Relaxed surfaces of SnGe2O6 (Pbcn)

Miller indices refer to the conventional cell with roughly a = 13.3 Å, b = 5.5 Å, c = 4.9 Å. A slab's termination, or an adsorbate's site, needn't be the most stable one. Unless it was free, the lattice is the bulk crystal's, which may come from another functional.

A (021) slab (40 Ge, 120 O and 20 Sn atoms), relaxed in r2SCAN:
180
Lattice="11.2352 0 0 0 13.416 0 0 0 25.546" pbc="T T F"
O 6.73 0.552 6.833
O 1.112 6.156 6.833
O 3.734 1.296 7.036
O 9.351 5.412 7.036
O 4.088 9.865 7.049
O 9.705 10.259 7.049
O 9.559 1.281 7.126
O 3.942 5.427 7.126
O 6.885 9.696 7.132
O 1.267 10.428 7.132
O 1.008 1.782 7.227
O 6.625 4.926 7.227
Sn 5.084 0.036 7.76
Sn 10.702 6.672 7.76
Ge 5.386 9.022 7.952
Ge 8.413 9.417 7.955
Ge 2.795 10.707 7.955
Ge 11.004 11.102 7.952
Sn 8.193 0.193 8.125
Ge 2.528 2.009 8.091
Ge 10.699 2.288 8.05
Ge 5.081 4.42 8.05
Ge 8.146 4.699 8.091
Sn 2.576 6.515 8.125
O 6.349 7.61 8.381
O 0.731 12.514 8.381
O 9.243 7.921 8.471
O 3.625 12.203 8.471
O 0.89 7.907 8.709
O 6.508 12.217 8.709
O 6.161 3.147 8.782
O 9.094 3.323 8.806
O 3.477 3.385 8.806
O 0.543 3.561 8.782
O 3.831 7.947 8.829
O 9.448 12.177 8.829
O 2.28 1.039 9.611
O 4.998 0.961 9.594
O 10.424 1.38 9.63
O 4.807 5.328 9.63
O 7.897 5.669 9.611
O 10.616 5.747 9.594
O 5.198 9.909 9.568
O 2.406 9.99 9.591
O 8.024 10.134 9.591
O 10.816 10.215 9.568
O 7.722 1.283 9.812
O 2.105 5.425 9.812
Sn 6.219 6.712 10.122
Sn 0.602 13.412 10.122
Ge 0.838 8.969 10.172
Ge 6.456 11.155 10.172
Ge 6.146 2.261 10.31
Ge 0.528 4.447 10.31
Ge 3.746 8.938 10.473
Ge 9.364 11.186 10.473
Ge 9.099 2.348 10.569
Ge 3.481 4.36 10.569
Sn 9.311 6.746 10.713
Sn 3.694 13.378 10.713
O 2.218 7.993 10.987
O 7.836 12.131 10.987
O 7.711 7.877 11.102
O 2.094 12.247 11.102
O 7.586 3.294 11.204
O 1.968 3.414 11.204
O 4.949 7.81 11.245
O 10.792 8.039 11.192
O 5.175 12.085 11.192
O 10.567 12.314 11.245
O 4.783 3.229 11.266
O 10.401 3.479 11.266
O 0.715 1.088 11.945
O 6.039 1.283 11.942
O 0.422 5.425 11.942
O 6.333 5.62 11.945
O 0.813 9.974 11.904
O 9.261 10.01 11.946
O 3.643 10.114 11.946
O 6.431 10.15 11.904
O 9.146 1.123 11.992
O 3.528 5.585 11.992
O 3.387 1.269 12.265
O 9.004 5.439 12.265
Sn 7.543 0.008 12.516
Sn 1.926 6.7 12.516
Ge 7.739 9.036 12.571
Ge 2.121 11.088 12.571
Ge 1.861 2.326 12.705
Ge 7.478 4.382 12.705
Ge 10.696 9.034 12.841
Ge 5.079 11.09 12.841
Ge 4.818 2.328 12.975
Ge 10.436 4.38 12.975
Sn 5.013 6.716 13.03
Sn 10.631 13.408 13.03
O 9.17 7.977 13.281
O 3.552 12.147 13.281
O 0.508 3.266 13.642
O 3.296 3.302 13.6
O 6.126 3.442 13.642
O 8.914 3.406 13.6
O 0.606 7.796 13.601
O 3.411 7.831 13.554
O 6.517 7.991 13.604
O 0.9 12.133 13.604
O 6.224 12.328 13.601
O 9.029 12.293 13.554
O 7.608 1.102 14.301
O 1.99 5.606 14.301
O 7.773 9.937 14.28
O 4.971 10.002 14.341
O 10.588 10.122 14.341
O 2.156 10.187 14.28
O 4.845 1.169 14.444
O 1.764 1.331 14.354
O 7.382 5.377 14.354
O 10.463 5.539 14.444
O 10.338 1.285 14.559
O 4.721 5.423 14.559
Sn 3.245 0.038 14.833
Sn 8.863 6.67 14.833
Ge 3.458 9.056 14.977
Ge 9.075 11.068 14.977
Ge 8.811 2.23 15.073
Ge 3.193 4.478 15.073
Ge 6.411 8.969 15.236
Ge 0.793 11.155 15.236
Sn 6.337 0.004 15.424
Ge 0.483 2.261 15.374
Ge 6.101 4.447 15.374
Sn 0.72 6.704 15.424
O 4.834 7.991 15.734
O 10.452 12.133 15.734
O 10.277 7.747 15.935
O 2.132 8.088 15.916
O 7.75 12.036 15.916
O 4.659 12.377 15.935
O 7.358 3.201 15.978
O 10.151 3.282 15.955
O 4.533 3.426 15.955
O 1.741 3.507 15.978
O 7.559 7.669 15.952
O 1.941 12.455 15.952
O 8.726 1.239 16.717
O 3.108 5.469 16.717
O 3.463 10.031 16.74
O 9.08 10.093 16.74
O 0.431 1.199 16.837
O 6.049 5.509 16.837
O 6.396 9.855 16.764
O 0.778 10.269 16.764
O 3.314 1.213 17.075
O 8.932 5.495 17.075
O 6.208 0.902 17.165
O 0.59 5.806 17.165
Sn 4.363 6.901 17.421
Sn 9.981 13.223 17.421
Ge 10.028 8.717 17.455
Ge 1.858 8.996 17.496
Ge 7.476 11.128 17.496
Ge 4.411 11.407 17.455
Ge 7.17 2.314 17.594
Ge 4.144 2.709 17.591
Ge 9.761 3.999 17.591
Ge 1.553 4.394 17.594
Sn 7.473 6.744 17.786
Sn 1.855 13.38 17.786
O 0.314 8.49 18.319
O 5.932 11.634 18.319
O 5.672 2.988 18.414
O 0.054 3.72 18.414
O 2.997 7.989 18.42
O 8.615 12.135 18.42
O 8.469 3.157 18.497
O 2.851 3.551 18.497
O 8.823 8.004 18.51
O 3.205 12.12 18.51
O 5.827 7.26 18.713
O 0.209 12.864 18.713

A (311) slab (32 Ge, 96 O and 16 Sn atoms), relaxed in r2SCAN:
144
Lattice="7.3367 0 0 2.5319 17.315 0 0 0 25.3524" pbc="T T F"
O 6.073 11.754 7.089
O 6.796 0.252 7.244
O 0.778 2.575 7.445
O 7.093 14.309 7.52
O 2.682 5.692 7.564
O 3.641 8.199 7.617
O 3.04 10.893 7.573
O 7.31 5.364 7.685
O 6.563 16.902 7.662
O 5.045 2.255 8.077
O 4.356 14.042 8.053
Ge 0.903 0.917 8.17
Ge 2.405 9.347 8.219
Sn 7.59 12.468 8.158
Ge 5.844 15.352 8.178
Sn 6.604 3.632 8.262
O 8.312 7.874 8.293
O 8.01 10.229 8.327
O 4.046 16.391 8.324
Ge 5.456 0.361 8.415
O 4.815 4.838 8.374
Ge 4.078 6.615 8.383
Sn 4.582 11.898 8.369
Sn 3.344 3.447 8.639
Ge 1.27 6.034 8.671
Ge 2.931 14.981 8.835
Ge 6.813 8.892 8.852
O 2.021 13.262 8.927
O 2.517 1.573 8.979
O 5.74 7.316 9.062
O 5.372 9.984 9.145
O 8.733 15.876 9.242
O 7.08 1.107 9.543
O 1.719 4.317 9.477
O 6.335 12.512 9.719
O 2.999 6.617 9.843
O 2.724 9.408 10
O 6.067 15.271 10.002
O 4.756 0.265 10.232
O 6.692 3.664 10.325
O 3.797 11.882 10.309
O 7.735 6.052 10.469
O 4.055 3.124 10.593
O 7.162 8.693 10.621
O 3.419 14.59 10.558
Ge 2.424 12.969 10.891
Ge 7.756 15.821 10.865
Sn 3.186 1.326 11.001
Ge 6.287 7.013 11.026
Sn 4.494 9.996 10.989
O 8.464 11.618 10.956
O 4.36 17.129 11.102
Ge 0.966 4.282 11.164
O 5.046 5.599 11.241
O 8.123 14.006 11.217
O 1.467 2.504 11.431
O 4.72 7.996 11.439
Sn 7.426 1.027 11.498
Sn 8.746 9.673 11.499
Ge 6.857 12.588 11.456
Ge 4.888 15.384 11.464
Ge 3.405 6.607 11.601
Ge 5.411 3.826 11.654
O 6.048 10.919 11.907
O 9.117 16.534 11.88
O 2.424 5.023 12.051
O 2.038 7.746 12.082
O 5.412 13.586 12.07
O 5.809 2.038 12.226
O 6.478 15.999 12.277
O 3.145 10.227 12.515
O 7.076 4.344 12.628
O 2.793 12.971 12.724
O 6.723 7.088 12.837
O 3.391 1.316 13.076
O 4.06 15.277 13.126
O 4.456 3.728 13.283
O 7.83 9.569 13.27
O 7.445 12.292 13.301
O 3.82 6.395 13.445
O 0.751 0.781 13.473
Ge 4.458 13.489 13.698
Ge 6.463 10.708 13.752
Ge 4.981 1.931 13.888
Ge 3.011 4.727 13.897
Sn 1.123 7.642 13.853
O 5.149 9.319 13.913
O 8.401 14.811 13.921
Sn 2.442 16.288 13.854
O 1.746 3.309 14.135
O 4.823 11.716 14.111
Ge 8.903 13.033 14.188
O 5.509 0.186 14.251
Ge 3.582 10.302 14.326
O 1.404 5.697 14.396
Sn 5.374 7.319 14.363
Sn 6.682 15.989 14.351
Ge 2.113 1.494 14.488
Ge 7.444 4.346 14.461
O 2.706 8.622 14.731
O 6.45 2.725 14.795
O 5.814 14.191 14.76
O 2.134 11.263 14.883
O 6.072 5.433 15.043
O 3.177 13.651 15.027
O 5.112 17.05 15.121
O 3.802 2.044 15.35
O 7.145 7.907 15.352
O 6.87 10.698 15.51
O 3.534 4.803 15.633
O 2.789 16.208 15.809
O 8.15 12.998 15.875
O 1.135 1.439 16.11
O 4.496 7.331 16.207
O 4.128 9.999 16.29
O 7.847 4.053 16.426
O 7.351 15.742 16.374
Ge 6.938 2.334 16.518
Ge 3.056 8.423 16.5
Ge 8.598 11.281 16.682
Sn 6.525 13.868 16.714
Ge 4.413 16.954 16.938
O 5.822 0.924 17.029
Sn 5.286 5.417 16.984
O 1.858 7.086 17.025
Ge 5.79 10.7 16.969
O 5.054 12.477 16.978
Ge 7.464 7.968 17.133
O 1.556 9.441 17.06
Sn 3.265 13.683 17.091
Ge 4.025 1.963 17.174
Sn 2.279 4.847 17.194
Ge 8.966 16.398 17.182
O 5.513 3.273 17.3
O 4.824 15.06 17.275
O 3.305 0.413 17.691
O 6.228 9.116 17.735
O 2.559 11.951 17.667
O 2.775 3.006 17.833
O 6.828 6.422 17.779
O 7.187 11.623 17.788
O 9.091 14.74 17.908
O 3.073 17.063 18.109
O 3.795 5.561 18.263

A (110) slab (24 Ge, 72 O and 12 Sn atoms), relaxed in r2SCAN with the first 40 atoms held:
108
Lattice="4.9127 0 0 0 14.4804 0 0 0 29.0913" pbc="T T F"
O 2.239 7.218 11.854
O 0.217 14.458 11.854
O 4.398 2.259 12.189
O 2.971 9.499 12.189
Ge 1.112 1.426 12.732
Ge 1.344 8.666 12.732
O 2.674 0.364 12.804
O 0.217 4.826 12.826
O 4.695 7.604 12.804
O 2.239 12.066 12.826
Ge 3.568 3.764 12.897
Ge 3.801 11.004 12.897
O 1.941 2.931 13.441
O 0.515 10.171 13.441
O 2.674 5.212 13.775
O 4.695 12.452 13.775
O 0.43 0.79 14.331
O 2.026 8.03 14.331
Sn 3.685 6.868 14.423
Sn 3.685 14.108 14.423
Ge 1.112 4.401 14.464
Ge 1.344 11.641 14.464
O 4.398 3.424 14.656
O 2.971 10.665 14.656
O 0.43 5.971 15.167
O 2.026 13.212 15.167
O 2.886 1.269 15.51
O 4.483 8.509 15.51
O 1.941 3.816 16.022
O 0.515 11.056 16.022
Ge 3.568 2.84 16.214
Ge 3.801 10.08 16.214
Sn 1.228 0.372 16.255
O 2.886 6.45 16.347
Sn 1.228 7.612 16.255
O 4.483 13.691 16.347
O 0.217 2.029 16.903
O 2.239 9.269 16.903
O 4.398 4.309 17.237
O 2.971 11.55 17.237
O 4.697 0.184 7.15
O 2.672 7.424 7.15
O 0.005 5.588 7.605
O 2.451 12.829 7.605
O 0.307 2.755 7.803
O 2.149 9.995 7.803
Ge 1.261 6.729 7.96
Ge 1.195 13.969 7.96
Ge 3.914 1.583 8.074
Ge 3.456 8.823 8.074
O 2.184 0.967 8.31
O 0.273 8.207 8.31
O 2.856 3.215 8.603
O 4.513 10.456 8.603
Sn 3.881 4.861 9.21
Sn 3.488 12.101 9.21
Ge 1.308 2.51 9.323
O 2.141 5.93 9.299
Ge 1.149 9.75 9.323
O 0.316 13.171 9.299
O 4.542 1.311 9.725
O 2.827 8.551 9.725
O 0.521 3.943 10.13
O 1.935 11.183 10.13
O 4.586 6.475 10.423
O 2.783 13.715 10.423
O 1.999 1.796 10.921
O 0.457 9.036 10.921
Ge 3.563 0.779 11.183
Sn 1.308 5.519 11.239
Ge 3.806 8.019 11.183
Sn 1.149 12.76 11.239
O 2.977 4.405 11.276
O 4.392 11.645 11.276
Ge 1.1 3.469 17.781
Ge 1.356 10.709 17.781
O 2.646 2.405 17.902
Ge 3.627 5.837 17.915
O 0.283 6.882 17.9
O 4.723 9.645 17.902
Ge 3.742 13.077 17.915
O 2.173 14.122 17.9
O 1.996 4.952 18.519
O 0.46 12.192 18.519
O 4.617 0.006 18.819
O 2.752 7.246 18.819
O 0.245 2.875 19.326
O 2.211 10.115 19.326
Sn 3.531 1.555 19.581
Ge 1.248 6.426 19.601
Sn 3.838 8.795 19.581
Ge 1.209 13.666 19.601
O 4.479 5.461 19.668
O 2.89 12.701 19.668
O 1.88 0.716 20.341
O 0.577 7.956 20.341
O 2.651 3.233 20.705
O 4.718 10.473 20.705
Ge 3.505 4.801 21.019
Ge 3.864 12.042 21.019
O 2.102 5.825 21.124
O 0.354 13.065 21.124
Sn 0.849 2.627 21.236
Sn 1.608 9.867 21.236
O 4.365 1.329 21.446
O 3.004 8.569 21.446
O 4.769 4.229 22.08
O 2.6 11.469 22.08

A (310) slab (24 Ge, 72 O and 12 Sn atoms), relaxed in r2SCAN:
108
Lattice="4.9127 0 0 0 21.1477 0 0 0 23.7186" pbc="T T F"
O 2.134 2.234 7.118
O 0.322 12.808 7.118
O 0.405 5.86 7.233
O 2.052 16.434 7.233
O 2.361 9.356 7.379
O 0.095 19.93 7.379
Sn 3.64 1.31 7.887
O 4.53 3.317 7.856
O 4.718 10.088 7.927
Sn 3.729 11.884 7.887
O 2.839 13.89 7.856
O 2.651 20.662 7.927
Ge 3.947 5.063 8.026
O 2.981 6.824 7.965
Ge 3.422 15.637 8.026
O 4.388 17.398 7.965
Ge 3.717 8.507 8.181
Ge 3.652 19.081 8.181
O 2.284 4.649 8.662
O 0.172 15.223 8.662
O 0.433 0.919 8.814
Ge 1.337 6.333 8.773
O 0.492 7.999 8.799
O 2.023 11.492 8.814
Ge 1.119 16.907 8.773
O 1.965 18.573 8.799
Sn 1.297 2.854 8.893
Ge 1.355 9.757 8.892
Sn 1.159 13.428 8.893
Ge 1.101 20.331 8.892
O 4.741 5.418 9.606
O 2.628 15.992 9.606
O 2.898 1.892 9.717
O 4.472 12.466 9.717
O 2.944 9.032 9.753
O 4.425 19.605 9.753
O 2.049 6.537 10.531
O 0.408 17.111 10.531
O 0.509 10.015 10.626
O 1.948 20.588 10.626
O 0.256 2.985 10.738
O 2.201 13.559 10.738
Sn 3.671 5.605 11.326
Sn 3.698 16.178 11.326
Ge 3.6 2.141 11.403
O 2.692 3.833 11.401
O 4.461 7.57 11.406
Ge 3.801 9.299 11.372
Ge 3.769 12.715 11.403
O 4.677 14.407 11.401
O 2.908 18.143 11.406
Ge 3.568 19.873 11.372
O 4.422 0.48 11.469
O 2.947 11.053 11.469
O 1.966 1.67 12.249
O 0.49 12.244 12.249
Ge 1.143 0.008 12.316
Ge 1.112 3.424 12.347
O 0.451 5.154 12.313
O 2.22 8.89 12.318
Ge 1.313 10.582 12.316
Ge 1.344 13.998 12.347
O 2.005 15.727 12.313
O 0.236 19.464 12.318
Sn 1.242 7.119 12.392
Sn 1.214 17.692 12.392
O 4.657 9.738 12.981
O 2.712 20.312 12.981
O 4.404 2.709 13.093
O 2.965 13.283 13.093
O 2.864 6.186 13.188
O 4.505 16.76 13.188
O 0.441 0.257 14.001
O 1.968 3.692 13.966
O 2.015 10.831 14.001
O 0.488 14.266 13.966
O 0.172 7.305 14.112
O 2.285 17.879 14.112
Ge 3.557 2.966 14.826
Sn 3.615 9.869 14.825
Ge 3.812 13.54 14.826
Sn 3.754 20.443 14.825
O 2.889 1.231 14.905
O 4.421 4.725 14.92
Ge 3.575 6.391 14.945
O 4.48 11.805 14.905
O 2.948 15.298 14.92
Ge 3.794 16.964 14.945
O 2.629 8.074 15.057
O 4.74 18.648 15.057
Ge 1.196 4.216 15.538
Ge 1.261 14.79 15.538
Ge 0.965 7.66 15.692
Ge 1.491 18.234 15.692
Sn 1.184 0.839 15.832
O 0.194 2.635 15.792
O 1.931 5.899 15.754
Sn 1.272 11.413 15.832
O 2.262 13.209 15.792
O 0.525 16.473 15.754
O 0.383 9.407 15.862
O 2.074 19.981 15.862
O 2.552 3.367 16.339
O 4.817 13.941 16.339
O 4.508 6.863 16.486
O 2.861 17.437 16.486
O 2.778 10.489 16.6
O 4.591 21.063 16.6
